Relaxed structures: Fm-3m ThN(100) on Fm-3m Ag(111)

5 cells of ThN(100) on 9 of Ag(111), with [001] along [1-21]; the film is strained by +0.7% and −3.1% in the plane and +1.2% along its normal. The learned potential PET-MAD placed the film on the substrate, for up to three pairs of terminations. DFT then relaxed up to 6 Å on each side of the interface, with the rest of the substrate held and the rest of the film rigid, and the same atoms of each slab alone.

The interface (45 Ag, 25 N and 25 Th atoms), relaxed in r2SCAN+rVV10:
95
Lattice="0 5.0002 0 -12.9909 -2.5001 0 0 0 35.84" pbc="T T F"
Ag -12.99 -0.834 6.622
Ag -10.103 -0.834 6.622
Ag -7.216 -0.834 6.622
Ag -11.546 1.666 6.622
Ag -8.659 1.666 6.622
Ag -5.772 1.666 6.622
Ag -2.886 1.666 6.622
Ag -4.329 4.166 6.622
Ag -1.442 4.166 6.622
Ag -11.546 -0.004 8.981
Ag -8.659 -0.004 8.981
Ag -5.773 -0.004 8.981
Ag -2.886 -0.004 8.981
Ag -10.103 2.496 8.981
Ag -7.216 2.496 8.981
Ag -4.329 2.496 8.981
Ag -1.442 2.496 8.981
Ag 0.001 4.996 8.981
Ag -11.547 -1.667 11.331
Ag -8.661 -1.667 11.331
Ag -10.104 0.833 11.331
Ag -7.217 0.833 11.331
Ag -4.33 0.833 11.331
Ag -1.443 0.833 11.331
Ag -5.774 3.333 11.331
Ag -2.887 3.333 11.331
Ag 0 3.334 11.331
Ag -10.087 -0.836 13.645
Ag -4.326 -0.829 13.633
Ag -11.559 1.668 13.64
Ag -7.225 -0.869 13.712
Ag -8.642 1.636 13.694
Ag -0.02 1.642 13.69
Ag -5.794 1.66 13.664
Ag -2.865 1.651 13.669
Ag -1.437 4.128 13.714
Ag -11.527 -0.023 15.933
Ag -4.313 2.484 15.921
Ag -5.744 -0.023 15.996
Ag -2.884 -0.029 16.03
Ag -10.092 2.476 15.95
Ag -8.658 -0.038 16.143
Ag -12.957 2.463 16.095
Ag -7.191 2.458 16.203
Ag -1.43 2.455 16.231
Th -11.989 -0.24 18.985
Th -6.791 -0.239 18.983
Th -1.599 -0.239 18.983
Th -9.39 2.26 18.982
Th -4.192 2.258 18.984
N -9.398 -0.237 19.34
N -4.192 -0.24 19.349
N -11.977 2.263 19.346
N -6.791 2.265 19.333
N -1.603 2.266 19.329
N -11.99 -0.24 21.491
N -6.793 -0.241 21.494
N -1.596 -0.241 21.495
N -9.388 2.26 21.493
N -4.193 2.259 21.49
Th -9.389 -0.241 21.725
Th -4.194 -0.241 21.727
Th -11.99 2.26 21.726
Th -6.793 2.259 21.724
Th -1.595 2.26 21.724
Th -11.987 -0.242 24.295
N -9.391 -0.241 24.295
Th -6.791 -0.242 24.295
N -4.195 -0.241 24.295
Th -1.595 -0.242 24.295
N -11.989 2.259 24.295
Th -9.389 2.259 24.295
N -6.793 2.259 24.295
Th -4.193 2.258 24.295
N -1.597 2.259 24.295
Th -9.386 -0.247 26.822
Th -4.189 -0.247 26.822
Th -11.984 2.253 26.822
Th -6.788 2.253 26.822
Th -1.591 2.253 26.822
N -11.986 -0.243 26.967
N -6.79 -0.243 26.967
N -1.593 -0.243 26.967
N -9.388 2.257 26.967
N -4.192 2.257 26.967
N -9.389 -0.241 29.288
N -4.193 -0.241 29.288
N -11.987 2.259 29.288
N -6.791 2.259 29.288
N -1.594 2.26 29.288
Th -11.982 -0.246 29.373
Th -6.785 -0.246 29.373
Th -1.589 -0.246 29.373
Th -9.384 2.254 29.373
Th -4.187 2.254 29.373

The strained slab of Fm-3m ThN(100) alone (25 N and 25 Th atoms), relaxed in r2SCAN+rVV10:
50
Lattice="0 5.0002 0 -12.9909 -2.5001 0 0 0 24" pbc="T T F"
Th -11.983 -0.273 6.882
N -9.385 -0.273 6.853
Th -6.787 -0.273 6.883
N -4.189 -0.273 6.854
Th -1.59 -0.273 6.882
N -11.983 2.227 6.854
Th -9.385 2.227 6.883
N -6.787 2.227 6.853
Th -4.189 2.227 6.882
N -1.591 2.227 6.854
N -11.983 -0.273 9.354
Th -9.385 -0.273 9.442
N -6.787 -0.273 9.354
Th -4.189 -0.273 9.442
N -1.591 -0.273 9.354
Th -11.983 2.227 9.442
N -9.385 2.227 9.354
Th -6.787 2.227 9.442
N -4.189 2.227 9.354
Th -1.591 2.227 9.442
Th -11.983 -0.274 12
N -9.386 -0.273 12
Th -6.786 -0.274 12
N -4.19 -0.273 12
Th -1.59 -0.274 12
N -11.985 2.227 12
Th -9.384 2.227 12
N -6.788 2.227 12
Th -4.188 2.227 12
N -1.592 2.227 12
Th -9.381 -0.279 14.527
Th -4.185 -0.279 14.527
Th -11.979 2.221 14.527
Th -6.783 2.221 14.527
Th -1.587 2.221 14.527
N -11.982 -0.275 14.672
N -6.785 -0.275 14.672
N -1.589 -0.275 14.672
N -9.383 2.226 14.672
N -4.187 2.226 14.672
N -9.384 -0.272 16.993
N -4.188 -0.273 16.993
N -11.982 2.228 16.993
N -6.786 2.228 16.993
N -1.59 2.228 16.993
Th -11.977 -0.278 17.078
Th -6.781 -0.278 17.078
Th -1.584 -0.278 17.078
Th -9.379 2.222 17.078
Th -4.183 2.222 17.078
